Relaxed crystal structures

ZrBr (R-3m), no spin, relaxed in r2SCAN:
{"group": "R-3m", "cell": {"a": 3.535, "c": 28.968}, "sites": [["Zr", "6c", 0, 0, 0.207], ["Br", "6c", 0, 0, 0.3947]]}

ZrCl (R-3m), no spin, relaxed in r2SCAN:
{"group": "R-3m", "cell": {"a": 3.444, "c": 27.474}, "sites": [["Zr", "6c", 0, 0, 0.1236], ["Cl", "6c", 0, 0, 0.3938]]}

Zr10N2H (P1), no spin, relaxed in r2SCAN:
{"group": "P1", "cell": {"a": 5.658, "b": 6.176, "c": 7.744, "alpha": 103.37, "beta": 111.23, "gamma": 89.98}, "sites": [["N", "1a", 0.5, 0, 0.5], ["N", "1a", 0, 0.5026, 0.5014], ["Zr", "1a", 0.5166, 0.9497, 0.2094], ["Zr", "1a", 0.4805, 0.051, 0.7905], ["Zr", "1a", 0.3119, 0.5577, 0.7926], ["Zr", "1a", 0.6929, 0.4529, 0.2121], ["Zr", "1a", 0.2774, 0.6625, 0.41], ["Zr", "1a", 0.7248, 0.3409, 0.5948], ["Zr", "1a", 0.8683, 0.8416, 0.5931], ["Zr", "1a", 0.1326, 0.1626, 0.4098], ["Zr", "1a", 0.0758, 0.2524, -0.0013], ["Zr", "1a", 0.9141, 0.7522, 0.0038], ["H", "1a", 0.4389, 0.1861, 0.0447]]}

Zr5N (C2/c), no spin, relaxed in r2SCAN:
{"group": "C2/c", "cell": {"a": 14.333, "b": 5.66, "c": 6.148, "beta": 104.16}, "sites": [["Zr", "4e", 0, 0.0851, 0.25], ["Zr", "8f", 0.1026, 0.4123, 0.9499], ["Zr", "8f", 0.2048, 0.074, 0.6595], ["N", "4c", 0.25, 0.25, 0]]}
